Relaxed point defects in CaIn2O4 (P-6)

Each is one defect in a periodic cell, named by the atoms that it adds and removes. Nearby atoms may have rearranged, and its site needn't be the most stable one. Unless it was free, the lattice is the bulk crystal's, which may come from another functional.

Ca in place of one O atom (Ca10In18O35, charge -2), loosely relaxed in r2SCAN:
63
Lattice="0 0 -9.7436 4.8767 -8.4467 0 -4.8767 -8.4467 0" pbc="T T T"
Ca 0.089 -11.3 -9.699
O -2.895 -9.953 -9.687
O 0.719 -7.204 -9.664
O -1.601 -5.229 -9.681
O 1.348 -4.386 -9.702
In -1.779 -3.121 -9.659
O 0.484 -14.116 -9.53
In 3.19 -5.587 -9.516
Ca -3.829 -7.929 -9.169
O 3.93 -8.285 -8.545
In -3.171 -11.289 -8.076
O -0.259 -9.419 -8.132
In 1.732 -8.387 -8.139
O -0.416 -2.847 -8.08
O -1.247 -12.144 -8.002
O 1.695 -11.877 -7.952
Ca 0.14 -5.517 -8.038
In -2.985 -5.548 -7.913
In -1.675 -13.926 -6.596
In -1.545 -8.189 -6.648
Ca 0.058 -11.065 -6.463
O -3.092 -9.792 -6.527
Ca 4.569 -8.528 -6.462
O 0.44 -14.573 -6.442
O 2.405 -9.435 -6.418
O 0.521 -7.259 -6.425
O 1.271 -4.33 -6.369
In -1.653 -2.945 -6.398
O -1.552 -5.08 -6.303
O -1.286 -12.399 -4.904
In -3.164 -11.275 -4.878
O 1.703 -11.761 -4.809
O -0.377 -9.481 -4.822
In 1.519 -8.424 -4.801
O 3.165 -7.009 -4.83
Ca 0.085 -5.612 -4.805
In -3.137 -5.488 -4.831
O -0.386 -2.218 -4.814
O -2.604 -7.557 -4.697
Ca -4.621 -8.162 -3.632
O 0.377 -14.12 -3.284
Ca 0.019 -11.417 -3.218
O -2.93 -10.015 -3.207
In -1.457 -8.468 -3.166
O 0.44 -7.276 -3.23
In 3.165 -5.504 -3.209
O -1.606 -5.168 -3.192
O 1.31 -4.423 -3.231
In -1.688 -2.961 -3.199
O 2.695 -9.292 -3.085
O -0.303 -9.68 -1.712
In 1.382 -8.374 -1.658
O -1.282 -12.455 -1.557
O 1.691 -11.959 -1.63
In -3.115 -11.339 -1.552
O -3.946 -7.77 -1.645
O 2.934 -6.863 -1.554
In -3.215 -5.693 -1.58
Ca 0.062 -5.526 -1.548
O -0.402 -2.687 -1.526
Ca 4.021 -8.949 -1.012
O 2.06 -9.707 -0.104
In -1.194 -8.353 -0.107

Ca in place of one O atom (Ca10In18O35, charge +3, atomic moments summing to 0.6 μB), loosely relaxed in r2SCAN:
63
Lattice="0 0 -9.7436 4.8767 -8.4467 0 -4.8767 -8.4467 0" pbc="T T T"
O 0.522 -14.771 -9.663
In -1.58 -13.944 -9.714
O -3.072 -9.773 -9.662
O -1.61 -5.142 -9.705
O 1.344 -4.383 -9.714
In -1.666 -2.983 -9.724
O -1.187 -12.438 -8.121
O 1.693 -11.809 -8.121
In -3.157 -11.354 -8.123
O -0.441 -9.489 -8.122
In 1.479 -8.409 -8.121
Ca -4.078 -8.329 -8.123
O 3.116 -7.029 -8.12
Ca 0.087 -5.618 -8.121
In -3.126 -5.444 -8.122
O -0.403 -2.192 -8.121
O 0.524 -14.771 -6.579
O -3.074 -9.773 -6.582
In -1.58 -13.944 -6.528
Ca 0.12 -11.165 -6.49
O 2.281 -9.476 -6.458
O 0.403 -7.277 -6.474
O -1.611 -5.143 -6.538
O 1.344 -4.383 -6.53
In -1.666 -2.982 -6.519
In -1.414 -8.411 -6.419
Ca 4.226 -8.642 -5.813
O -1.229 -12.433 -4.943
O 1.711 -11.831 -4.89
In -3.13 -11.326 -4.906
O -0.357 -9.562 -4.863
O 3.027 -6.904 -4.912
In -3.115 -5.524 -4.889
Ca 0.067 -5.542 -4.864
O -0.358 -2.354 -4.915
In 1.451 -8.388 -4.821
O -2.555 -7.584 -4.775
O -2.82 -10.036 -3.251
Ca -4.199 -8.18 -3.25
O 1.359 -4.409 -3.251
O 0.43 -14.322 -3.249
In -1.668 -13.952 -3.249
Ca 0.04 -11.364 -3.249
O 2.671 -9.254 -3.249
In -1.33 -8.482 -3.25
O 0.427 -7.259 -3.249
O -1.579 -5.066 -3.25
In -1.657 -2.89 -3.25
In 1.451 -8.388 -1.676
O -2.556 -7.586 -1.725
O -1.229 -12.433 -1.556
O 1.711 -11.831 -1.608
In -3.131 -11.327 -1.596
O -0.357 -9.563 -1.637
O 3.027 -6.903 -1.586
In -3.115 -5.524 -1.609
Ca 0.066 -5.54 -1.636
O -0.358 -2.354 -1.584
Ca 4.226 -8.644 -0.689
In -1.414 -8.412 -0.082
Ca 0.118 -11.166 -0.009
O 2.282 -9.477 -0.04
O 0.402 -7.278 -0.024

Ca in place of one In atom (Ca10In17O36, charge -1), loosely relaxed in r2SCAN:
63
Lattice="0 0 -9.7436 4.8767 -8.4467 0 -4.8767 -8.4467 0" pbc="T T T"
O -1.316 -12.4 -8.055
O 1.663 -11.803 -8.12
O -0.348 -9.552 -8.135
In 1.536 -8.454 -8.11
O -2.55 -7.566 -8.143
Ca -0.028 -5.618 -8.126
In -3.183 -5.529 -8.126
In 1.66 -2.901 -8.129
O -0.411 -2.249 -8.085
O 3.257 -7.157 -8.01
O 0.423 -14.445 -6.488
In -1.654 -13.963 -6.517
In 3.165 -11.389 -6.491
Ca 0.013 -11.249 -6.498
O -2.967 -10 -6.492
O 2.451 -9.407 -6.455
In -1.499 -8.46 -6.508
Ca 4.703 -8.456 -6.523
O 0.394 -7.314 -6.51
O -1.625 -5.09 -6.501
O 1.277 -4.492 -6.492
O -1.299 -12.442 -4.874
O 1.647 -11.834 -4.872
O -0.385 -9.559 -4.874
In 1.473 -8.422 -4.874
O -2.519 -7.554 -4.874
O 3.108 -6.993 -4.873
Ca -0.01 -5.636 -4.874
In -3.17 -5.543 -4.874
In 1.681 -2.917 -4.873
O -0.4 -2.344 -4.873
O 0.424 -14.447 -3.26
In 3.167 -11.388 -3.254
O -2.968 -9.998 -3.256
O 2.451 -9.407 -3.292
O 1.276 -4.492 -3.253
In -1.653 -13.961 -3.229
Ca 0.011 -11.25 -3.25
In -1.5 -8.46 -3.239
Ca 4.702 -8.454 -3.232
O 0.394 -7.314 -3.237
O -1.626 -5.09 -3.246
O -1.317 -12.4 -1.692
O 3.258 -7.157 -1.739
O -0.411 -2.248 -1.66
O 1.663 -11.802 -1.627
O -0.348 -9.552 -1.613
In 1.536 -8.454 -1.636
O -2.55 -7.565 -1.604
Ca -0.027 -5.618 -1.619
In -3.182 -5.528 -1.621
In 1.66 -2.9 -1.62
Ca -0.041 -16.77 -0.004
O 0.435 -14.376 -0.003
Ca -0.024 -11.352 -0.002
O -2.945 -9.979 -0.002
O 2.522 -9.355 -0.002
In -1.448 -8.465 -0.002
O 0.471 -7.278 -0.001
Ca 3.103 -5.591 -0.001
O -1.634 -5.071 -0.002
O 1.128 -4.346 -0.001
In -1.67 -2.904 0

In in place of one O atom (Ca9In19O35, charge +1), relaxed in r2SCAN:
63
Lattice="0 0 -9.7436 4.8767 -8.4467 0 -4.8767 -8.4467 0" pbc="T T T"
Ca 0.063 -11.15 -9.741
O -2.682 -10.102 -9.651
O 2.961 -6.848 -8.173
In 1.685 -13.968 -8.124
O -1.204 -12.434 -8.129
O 1.663 -11.838 -8.12
O -0.289 -9.501 -8.115
In -3.603 -8.673 -8.108
In 1.485 -8.358 -8.113
Ca -0.024 -5.532 -8.128
In 1.722 -3.093 -8.123
O -0.39 -2.986 -8.126
O -2.68 -10.113 -6.588
O 0.418 -14.501 -6.491
In -1.629 -13.881 -6.524
Ca 0.037 -11.173 -6.508
O 2.431 -9.391 -6.497
In -1.377 -8.344 -6.462
O 0.432 -7.245 -6.465
O -1.67 -5.175 -6.457
O 1.332 -4.461 -6.456
In -1.699 -2.958 -6.485
Ca 4.331 -8.263 -6.02
O -1.228 -12.415 -4.882
O 1.704 -11.787 -4.859
In -3.152 -11.353 -4.894
O -0.333 -9.509 -4.865
O 2.928 -6.827 -4.92
Ca 0.056 -5.582 -4.864
In -3.162 -5.542 -4.861
O -0.327 -2.191 -4.896
In 1.485 -8.405 -4.84
O -2.697 -7.682 -4.835
O 0.403 -14.511 -3.253
In -1.647 -13.93 -3.262
In 3.217 -11.302 -3.255
Ca 0.01 -11.248 -3.256
O 2.649 -9.234 -3.26
In -1.42 -8.432 -3.259
O 0.379 -7.27 -3.261
O -1.612 -5.069 -3.256
O 1.312 -4.41 -3.251
O -2.76 -10.091 -3.25
Ca -4.46 -8.567 -3.136
O 1.709 -11.788 -1.657
O -0.336 -9.508 -1.651
In 1.48 -8.405 -1.681
O -2.67 -7.67 -1.669
O -1.226 -12.398 -1.636
In -3.157 -11.343 -1.605
O 2.935 -6.829 -1.6
Ca 0.052 -5.59 -1.649
In -3.162 -5.538 -1.647
O -0.332 -2.16 -1.605
Ca 4.195 -8.181 -0.261
O -1.67 -5.172 -0.05
O 1.319 -4.445 -0.064
O 0.415 -14.477 -0.016
In -1.631 -13.829 -0.019
O 2.354 -9.433 -0.005
In -1.377 -8.344 -0.038
O 0.428 -7.249 -0.045
In -1.691 -2.963 -0.026

In in place of one O atom (Ca9In19O35, charge +3), loosely relaxed in r2SCAN:
63
Lattice="0 0 -9.7436 4.8767 -8.4467 0 -4.8767 -8.4467 0" pbc="T T T"
O -2.666 -10.146 -9.662
O -1.672 -5.123 -9.681
O 1.273 -4.478 -9.741
In 1.6 -13.824 -8.122
O -1.168 -12.477 -8.122
O 1.714 -11.706 -8.121
O -0.462 -9.39 -8.122
In -3.475 -8.889 -8.118
In 1.448 -8.391 -8.122
O 3.057 -6.968 -8.119
Ca -0.027 -5.664 -8.121
In 1.735 -3.191 -8.122
O -0.251 -2.129 -8.119
O -2.658 -10.152 -6.581
O -1.673 -5.123 -6.562
O 0.426 -14.471 -6.501
In -1.636 -13.872 -6.492
Ca 0.063 -11.183 -6.478
O 2.324 -9.407 -6.485
O 0.384 -7.271 -6.457
O 1.272 -4.478 -6.502
In -1.664 -2.907 -6.489
In -1.335 -8.452 -6.299
Ca 4.239 -8.211 -6.27
O -1.267 -12.421 -4.888
O 1.717 -11.799 -4.873
In -3.18 -11.37 -4.869
O -2.628 -7.637 -4.853
O 2.986 -6.873 -4.923
Ca 0.015 -5.591 -4.856
In -3.161 -5.527 -4.868
O -0.34 -2.223 -4.919
O -0.303 -9.564 -4.804
In 1.51 -8.413 -4.797
O 0.41 -14.48 -3.251
Ca -4.575 -8.517 -3.264
O -1.619 -5.075 -3.25
O 1.304 -4.441 -3.25
In -1.653 -13.953 -3.249
Ca 0.032 -11.322 -3.249
In 3.216 -11.319 -3.249
O -2.841 -10.052 -3.25
O 2.7 -9.242 -3.248
In -1.436 -8.456 -3.248
O 0.381 -7.287 -3.248
O -0.303 -9.566 -1.693
In 1.51 -8.413 -1.698
O -1.268 -12.421 -1.609
O 1.717 -11.799 -1.625
In -3.18 -11.369 -1.631
O -2.627 -7.638 -1.643
O 2.984 -6.871 -1.576
Ca 0.015 -5.591 -1.643
In -3.161 -5.528 -1.635
O -0.34 -2.222 -1.578
Ca 4.253 -8.221 -0.252
In -1.334 -8.452 -0.198
O 0.427 -14.469 -0.001
In -1.635 -13.876 -0.006
Ca 0.062 -11.187 -0.021
O 2.332 -9.404 -0.013
O 0.385 -7.271 -0.04
In -1.663 -2.907 -0.008

In in place of one O atom (Ca9In19O35, charge +5), loosely relaxed in r2SCAN:
63
Lattice="0 0 -9.7436 4.8767 -8.4467 0 -4.8767 -8.4467 0" pbc="T T T"
In -1.569 -13.965 -9.717
O 0.391 -7.292 -9.741
O 1.371 -4.333 -9.685
In -1.69 -3 -9.704
O 0.574 -14.863 -9.601
O -1.644 -5.18 -9.649
O -3.292 -9.442 -9.534
In 1.691 -13.802 -8.123
O -1.172 -12.475 -8.122
O 1.664 -11.744 -8.121
In -3.212 -11.234 -8.122
O -0.576 -9.441 -8.122
In 1.493 -8.448 -8.121
In -4.431 -8.115 -8.12
O 3.23 -7.13 -8.122
Ca 0.11 -5.59 -8.121
O -0.448 -2.165 -8.122
O -3.288 -9.456 -6.7
O 0.577 -14.871 -6.646
O -1.645 -5.183 -6.596
O 1.371 -4.334 -6.56
In -1.568 -13.964 -6.528
Ca 0.092 -11.171 -6.485
O 0.388 -7.293 -6.501
In -1.69 -3 -6.539
O 2.312 -9.466 -6.437
In -1.434 -8.429 -6.366
Ca 4.286 -8.864 -5.554
O -1.236 -12.434 -4.959
O 1.711 -11.833 -4.917
In -3.132 -11.4 -4.856
O -0.36 -9.581 -4.862
O 3.089 -6.918 -4.924
In -3.067 -5.501 -4.904
Ca 0.048 -5.537 -4.876
O -0.346 -2.6 -4.938
In 1.48 -8.378 -4.825
O -2.477 -7.53 -4.75
O 0.458 -14.172 -3.251
In -1.665 -14.003 -3.25
O 2.848 -9.238 -3.251
O -1.574 -5.076 -3.252
O 1.385 -4.464 -3.251
In -1.655 -2.921 -3.251
Ca 0.066 -11.44 -3.25
O -2.939 -9.994 -3.248
In -1.303 -8.529 -3.249
Ca -4.125 -7.944 -3.242
O 0.475 -7.293 -3.25
In 1.48 -8.378 -1.675
O -2.468 -7.524 -1.748
O 1.712 -11.83 -1.585
In -3.134 -11.404 -1.648
O -0.361 -9.581 -1.636
O 3.09 -6.919 -1.577
In -3.068 -5.498 -1.597
Ca 0.046 -5.54 -1.627
O -0.346 -2.597 -1.563
O -1.236 -12.435 -1.542
Ca 4.283 -8.865 -0.94
O 2.309 -9.468 -0.062
In -1.433 -8.427 -0.131
Ca 0.092 -11.171 -0.014

In in place of one O atom (Ca9In19O35, charge -1), loosely relaxed in r2SCAN:
63
Lattice="0 0 -9.7436 4.8767 -8.4467 0 -4.8767 -8.4467 0" pbc="T T T"
Ca -0.029 -11.181 -9.74
O -2.535 -10.22 -9.651
In 1.68 -13.973 -8.189
O -0.24 -9.553 -8.159
O 2.968 -6.893 -8.216
O -1.249 -12.503 -8.134
O 1.627 -11.85 -8.131
In -3.453 -8.445 -8.102
In 1.477 -8.398 -8.098
Ca -0.046 -5.577 -8.129
O -0.418 -2.99 -8.115
In 1.686 -3.036 -8.076
O 0.416 -14.508 -6.535
In -1.656 -13.949 -6.541
In 3.127 -11.438 -6.493
Ca -0.078 -11.205 -6.526
O -2.398 -10.429 -6.468
O 2.511 -9.395 -6.505
O -1.687 -5.194 -6.454
O 1.294 -4.569 -6.47
In -1.453 -8.394 -6.382
O 0.465 -7.296 -6.44
Ca 4.462 -8.364 -5.968
O -1.228 -12.516 -4.852
O 1.667 -11.807 -4.874
In 1.511 -8.431 -4.861
O 3.007 -6.9 -4.913
In -3.2 -5.576 -4.876
Ca 0.021 -5.627 -4.882
In 1.715 -2.994 -4.851
O -0.341 -2.293 -4.907
O -0.309 -9.538 -4.826
O -2.871 -7.716 -4.659
In -1.669 -13.963 -3.265
Ca -0.008 -11.29 -3.262
In 3.208 -11.313 -3.266
O 2.643 -9.263 -3.268
In -1.419 -8.465 -3.258
O 0.389 -7.282 -3.268
O -1.615 -5.06 -3.275
O 0.386 -14.424 -3.233
O -2.78 -10.123 -3.232
O 1.277 -4.461 -3.249
Ca -4.442 -8.507 -3.055
O -1.289 -12.405 -1.667
O 1.686 -11.761 -1.677
O -0.335 -9.522 -1.661
In 1.49 -8.437 -1.679
O -2.661 -7.628 -1.728
Ca 0.037 -5.614 -1.661
In -3.159 -5.517 -1.662
In -3.19 -11.341 -1.577
O 2.954 -6.867 -1.616
O -0.345 -2.161 -1.61
Ca 4.201 -8.126 -0.163
O 0.356 -14.349 -0.078
In -1.397 -8.31 -0.063
O 0.464 -7.25 -0.068
O -1.648 -5.119 -0.105
O 1.255 -4.455 -0.056
In -1.705 -13.82 -0.038
In 3.17 -11.396 -0.036
O 2.393 -9.425 -0.003

In in place of one O atom (Ca9In19O35, charge -3), loosely relaxed in r2SCAN:
63
Lattice="0 0 -9.7436 4.8767 -8.4467 0 -4.8767 -8.4467 0" pbc="T T T"
Ca -0.028 -11.182 -9.738
Ca 4.132 -8.105 -9.735
O 2.854 -6.824 -8.282
O 1.683 -11.778 -8.157
In 1.631 -13.88 -8.106
O -1.321 -12.464 -8.122
In -3.171 -11.328 -8.109
In 1.465 -8.433 -8.094
In -3.375 -8.036 -8.133
Ca -0.06 -5.579 -8.146
O -0.389 -2.872 -8.104
O -0.179 -9.688 -7.982
In 3.182 -5.578 -6.553
Ca -0.022 -11.403 -6.465
In 3.128 -11.426 -6.481
O 2.671 -9.34 -6.538
In -1.349 -8.473 -6.528
O 1.321 -4.551 -6.478
O 0.354 -13.757 -6.384
O -2.826 -10.18 -6.39
O 0.568 -7.28 -6.446
O -1.595 -5.099 -6.348
Ca -0.037 -0.317 -5.874
O -0.287 -9.56 -4.898
In 1.608 -8.445 -4.901
O 3.208 -6.983 -4.911
Ca 0.034 -5.613 -4.889
O -0.37 -2.446 -4.881
O -1.326 -12.429 -4.778
O 1.689 -11.716 -4.817
In -3.151 -5.556 -4.846
In 1.69 -3.016 -4.821
O -3.069 -7.716 -4.679
In -1.457 -8.494 -3.406
In -1.662 -13.978 -3.288
Ca 0.012 -11.31 -3.257
O 2.664 -9.255 -3.269
O 0.413 -7.317 -3.349
O -1.608 -5.04 -3.27
O 0.419 -14.274 -3.195
In 3.212 -11.299 -3.229
O -2.931 -10.041 -3.235
O 1.246 -4.515 -3.224
Ca -4.504 -8.226 -2.913
O -2.499 -7.489 -1.867
O -1.306 -12.438 -1.75
O -0.336 -9.541 -1.764
O 1.682 -11.71 -1.658
In 1.475 -8.445 -1.703
Ca -0.021 -5.714 -1.669
O 3.013 -6.934 -1.646
In -3.141 -5.447 -1.604
In 1.64 -2.943 -1.644
O -0.354 -2.119 -1.576
In -1.516 -8.44 -0.162
O -1.589 -5.034 -0.159
O 0.285 -14.278 -0.136
In -1.747 -13.757 -0.079
O -2.288 -10.483 -0.06
O 0.405 -7.349 -0.079
O 1.193 -4.497 -0.099
O 2.344 -9.432 -0.008
In -1.667 -2.92 -0.031

In in place of one O atom (Ca9In19O35, charge +2, atomic moments summing to 0.6 μB), relaxed in r2SCAN:
63
Lattice="0 0 -9.7436 4.8767 -8.4467 0 -4.8767 -8.4467 0" pbc="T T T"
O -2.764 -10.039 -9.66
O -1.663 -5.155 -9.728
O 2.984 -6.906 -8.177
In 1.648 -13.89 -8.125
O -1.229 -12.43 -8.126
O 1.67 -11.787 -8.119
O -0.371 -9.483 -8.11
In -3.408 -8.534 -8.137
In 1.463 -8.396 -8.103
Ca -0.001 -5.611 -8.132
In 1.689 -3.059 -8.12
O -0.382 -2.527 -8.136
O -2.816 -10.019 -6.578
O 0.422 -14.497 -6.501
In -1.641 -13.901 -6.526
Ca 0.063 -11.219 -6.498
O 2.409 -9.398 -6.491
O 0.422 -7.267 -6.463
O -1.662 -5.161 -6.53
O 1.299 -4.453 -6.494
In -1.68 -2.956 -6.5
In -1.324 -8.433 -6.353
Ca 4.375 -8.35 -6.071
O -1.264 -12.415 -4.901
O 1.708 -11.81 -4.875
In -3.175 -11.356 -4.886
O 2.995 -6.872 -4.929
Ca 0.035 -5.583 -4.866
In -3.157 -5.543 -4.869
O -0.348 -2.245 -4.907
O -0.304 -9.56 -4.84
In 1.518 -8.411 -4.828
O -2.623 -7.64 -4.846
O 0.41 -14.479 -3.252
In -1.653 -13.951 -3.264
Ca 0.024 -11.307 -3.259
O -2.827 -10.055 -3.251
O 2.678 -9.252 -3.264
In -1.423 -8.452 -3.266
O 0.397 -7.289 -3.264
O -1.607 -5.076 -3.257
In -1.659 -2.877 -3.259
O 1.313 -4.435 -3.25
Ca -4.548 -8.512 -3.068
O -0.309 -9.556 -1.69
In 1.511 -8.414 -1.704
O -2.6 -7.631 -1.669
Ca 0.029 -5.596 -1.651
O -1.26 -12.4 -1.623
O 1.715 -11.81 -1.648
In -3.181 -11.346 -1.615
O 3.006 -6.883 -1.589
In -3.158 -5.538 -1.638
O -0.35 -2.187 -1.602
In -1.313 -8.433 -0.16
Ca 4.152 -8.229 -0.126
O 0.413 -14.466 -0.006
In -1.648 -13.836 -0.021
Ca 0.093 -11.186 -0.009
O 2.285 -9.457 -0.011
O 0.421 -7.269 -0.047
O 1.283 -4.436 -0.03
In -1.669 -2.958 -0.025

In in place of one O atom (Ca9In19O35, charge +4, atomic moments summing to 0.8 μB), loosely relaxed in r2SCAN:
63
Lattice="0 0 -9.7436 4.8767 -8.4467 0 -4.8767 -8.4467 0" pbc="T T T"
O 0.471 -14.623 -9.702
In -1.608 -13.897 -9.729
O -1.661 -5.126 -9.678
O 1.292 -4.432 -9.727
O -2.786 -10.019 -9.649
In 1.628 -13.815 -8.122
O -1.134 -12.465 -8.121
O 1.741 -11.715 -8.122
O -0.506 -9.381 -8.123
In -3.626 -8.86 -8.121
In 1.437 -8.384 -8.123
O 3.035 -6.966 -8.112
Ca 0.004 -5.649 -8.119
In 1.777 -3.143 -8.122
O -0.271 -2.054 -8.12
O -2.781 -10.02 -6.596
O -1.66 -5.125 -6.564
O 0.47 -14.617 -6.54
In -1.608 -13.885 -6.506
Ca 0.125 -11.163 -6.473
O 2.263 -9.439 -6.477
O 0.377 -7.266 -6.46
O 1.29 -4.428 -6.513
In -1.648 -2.915 -6.478
In -1.331 -8.447 -6.293
Ca 4.171 -8.283 -6.167
O -1.249 -12.421 -4.928
O 1.727 -11.822 -4.873
In -3.172 -11.37 -4.874
O 2.945 -6.849 -4.929
Ca 0.035 -5.584 -4.856
In -3.146 -5.546 -4.868
O -0.332 -2.188 -4.92
O -0.314 -9.575 -4.808
In 1.487 -8.409 -4.786
O -2.618 -7.646 -4.836
O 0.41 -14.477 -3.251
Ca -4.49 -8.528 -3.281
O 1.326 -4.431 -3.25
In -1.651 -13.96 -3.247
Ca 0.027 -11.338 -3.247
In 3.218 -11.316 -3.249
O -2.799 -10.081 -3.25
O 2.708 -9.231 -3.245
In -1.415 -8.462 -3.248
O 0.382 -7.285 -3.247
O -1.604 -5.074 -3.25
O -0.314 -9.576 -1.686
In 1.486 -8.408 -1.705
O -2.621 -7.648 -1.662
O -1.249 -12.425 -1.566
O 1.726 -11.823 -1.623
In -3.17 -11.373 -1.626
O 2.943 -6.848 -1.567
Ca 0.035 -5.582 -1.642
In -3.146 -5.547 -1.634
O -0.332 -2.197 -1.579
Ca 4.201 -8.306 -0.387
In -1.334 -8.445 -0.204
Ca 0.12 -11.169 -0.023
O 2.28 -9.432 -0.021
O 0.377 -7.265 -0.035
In -1.65 -2.916 -0.018

In in place of one O atom (Ca9In19O35, charge -2, atomic moments summing to 0.8 μB), loosely relaxed in r2SCAN:
63
Lattice="0 0 -9.7436 4.8767 -8.4467 0 -4.8767 -8.4467 0" pbc="T T T"
Ca -0.027 -11.141 -9.74
Ca 4.108 -8.142 -9.742
O 2.844 -6.819 -8.279
O 1.676 -11.768 -8.154
In 1.675 -13.874 -8.118
O -1.301 -12.462 -8.132
In -3.175 -11.381 -8.123
In 1.447 -8.423 -8.083
In -3.431 -8.108 -8.112
Ca -0.009 -5.584 -8.147
O -0.396 -2.893 -8.123
O -0.225 -9.639 -7.982
In 3.194 -5.575 -6.553
Ca -0.007 -11.374 -6.482
In 3.134 -11.425 -6.491
O 2.638 -9.348 -6.526
In -1.371 -8.415 -6.477
O 1.333 -4.533 -6.483
O 0.387 -13.838 -6.435
O -2.876 -10.137 -6.449
O 0.551 -7.263 -6.432
O -1.622 -5.123 -6.419
Ca -0.098 -0.296 -5.832
O -0.303 -9.546 -4.889
In 1.59 -8.427 -4.893
O 3.21 -6.976 -4.917
Ca 0.024 -5.58 -4.889
In 1.712 -2.99 -4.851
O -0.365 -2.47 -4.89
O -1.305 -12.431 -4.807
O 1.697 -11.742 -4.828
In -3.153 -5.552 -4.843
O -3.016 -7.705 -4.686
In -1.445 -8.481 -3.377
In -1.669 -13.972 -3.29
Ca 0.024 -11.304 -3.261
O 2.659 -9.261 -3.273
O 0.418 -7.296 -3.338
O -1.605 -5.043 -3.264
O 0.41 -14.283 -3.2
In 3.219 -11.304 -3.231
O -2.916 -10.049 -3.249
O 1.271 -4.505 -3.238
Ca -4.496 -8.239 -2.911
O -2.53 -7.497 -1.864
O -0.336 -9.53 -1.76
O -1.271 -12.445 -1.726
O 1.694 -11.734 -1.655
In 1.479 -8.427 -1.707
Ca -0.014 -5.681 -1.665
In 1.658 -2.946 -1.653
O 3.043 -6.934 -1.642
In -3.147 -5.455 -1.611
O -0.356 -2.148 -1.57
O 0.346 -14.338 -0.068
In -1.702 -13.773 -0.076
O -2.331 -10.448 -0.051
In -1.518 -8.401 -0.145
O 0.405 -7.337 -0.089
O -1.635 -5.09 -0.079
O 1.223 -4.499 -0.102
O 2.309 -9.443 -0.006
In -1.687 -2.936 -0.034

In in place of one Ca atom (Ca8In19O36, charge +1), relaxed in r2SCAN:
63
Lattice="0 0 -9.7436 4.8767 -8.4467 0 -4.8767 -8.4467 0" pbc="T T T"
In -1.67 -13.97 -9.727
In 3.177 -11.351 -9.725
Ca -0.001 -11.263 -9.739
In -1.514 -8.467 -9.726
Ca 4.872 -8.445 -9.706
O 0.323 -7.251 -9.638
O -1.566 -5.101 -9.635
O 1.238 -4.538 -9.636
O -1.298 -12.439 -8.119
O 1.663 -11.796 -8.12
O -0.374 -9.556 -8.121
In 1.518 -8.445 -8.121
O -2.758 -7.667 -8.121
O 3.137 -7 -8.121
In 0.001 -5.631 -8.121
In -3.2 -5.543 -8.12
In 1.675 -2.905 -8.12
O -0.386 -2.22 -8.117
O 0.323 -7.252 -6.604
O -1.567 -5.101 -6.604
O 1.236 -4.539 -6.603
O 0.41 -14.416 -6.483
In -1.668 -13.97 -6.513
In 3.176 -11.352 -6.513
Ca -0.002 -11.264 -6.5
O -2.938 -10.043 -6.481
O 2.518 -9.33 -6.482
In -1.513 -8.466 -6.515
Ca 4.869 -8.455 -6.534
O -1.333 -12.429 -4.885
O 1.672 -11.833 -4.886
O -0.345 -9.528 -4.886
In 1.516 -8.434 -4.862
O -2.629 -7.602 -4.883
O 3.024 -6.928 -4.883
Ca -0.002 -5.634 -4.869
In -3.189 -5.546 -4.862
In 1.668 -2.914 -4.862
O -0.391 -2.351 -4.881
O 0.381 -14.446 -3.249
In 3.178 -11.379 -3.248
Ca -0.002 -11.263 -3.248
O -2.946 -10.003 -3.248
O 2.559 -9.342 -3.248
Ca 4.869 -8.455 -3.248
In -1.491 -8.45 -3.248
O 0.376 -7.31 -3.246
In 3.184 -5.514 -3.249
O -1.642 -5.115 -3.248
O 1.262 -4.465 -3.25
O -1.334 -12.431 -1.61
O 1.672 -11.833 -1.611
O -0.347 -9.528 -1.61
In 1.517 -8.434 -1.635
O -2.633 -7.603 -1.613
O 3.028 -6.93 -1.614
Ca -0.002 -5.631 -1.63
In -3.189 -5.546 -1.636
In 1.666 -2.914 -1.635
O -0.393 -2.354 -1.614
O 0.41 -14.413 -0.015
O -2.937 -10.044 -0.015
O 2.52 -9.329 -0.015

In in place of one Ca atom (Ca8In19O36, charge -1), loosely relaxed in r2SCAN:
63
Lattice="0 0 -9.7436 4.8767 -8.4467 0 -4.8767 -8.4467 0" pbc="T T T"
In -1.655 -13.94 -9.742
In -4.431 -8.245 -9.742
O 0.378 -7.269 -9.74
O -2.604 -7.585 -8.174
O -1.265 -12.414 -8.087
O 1.672 -11.818 -8.054
In -3.163 -11.366 -8.116
O -0.371 -9.53 -8.056
In 1.509 -8.414 -8.112
O 2.919 -6.841 -8.096
Ca 0.042 -5.578 -8.118
In -3.142 -5.5 -8.102
O -0.38 -2.531 -8.083
Ca 4.811 -8.468 -6.602
O 0.406 -14.481 -6.51
In -1.663 -13.931 -6.483
In 3.172 -11.393 -6.48
Ca 0.017 -11.242 -6.498
O -2.979 -9.985 -6.503
O 2.554 -9.333 -6.501
In -1.494 -8.45 -6.493
O 0.367 -7.303 -6.484
O -1.63 -5.135 -6.469
O 1.297 -4.449 -6.462
O -1.277 -12.404 -4.872
O 1.657 -11.827 -4.871
O -0.352 -9.553 -4.873
In 1.513 -8.419 -4.872
O -2.624 -7.619 -4.872
O 3.062 -6.935 -4.874
In -3.191 -5.566 -4.871
Ca 0.015 -5.632 -4.872
In 1.667 -2.895 -4.873
O -0.405 -2.306 -4.869
In -1.661 -13.933 -3.261
In 3.171 -11.395 -3.262
In -1.493 -8.449 -3.252
O 0.366 -7.305 -3.261
O -1.628 -5.135 -3.272
O 1.296 -4.448 -3.282
O 0.406 -14.49 -3.233
Ca 0.015 -11.241 -3.245
O -2.972 -9.99 -3.242
O 2.553 -9.333 -3.243
Ca 4.819 -8.495 -3.138
O -1.263 -12.414 -1.656
O 1.673 -11.819 -1.69
O -0.37 -9.529 -1.687
O -0.378 -2.504 -1.664
In -3.162 -11.369 -1.627
In 1.51 -8.416 -1.63
O -2.602 -7.588 -1.569
O 2.897 -6.828 -1.645
Ca 0.048 -5.587 -1.625
In -3.142 -5.503 -1.643
O 0.439 -14.238 0
Ca 0.096 -11.209 0
O -2.705 -10.111 -0.001
O 2.035 -9.61 0.001
In -1.376 -8.467 0.001
O -1.612 -5.069 -0.002
O 1.319 -4.453 0
In -1.652 -2.88 -0.002
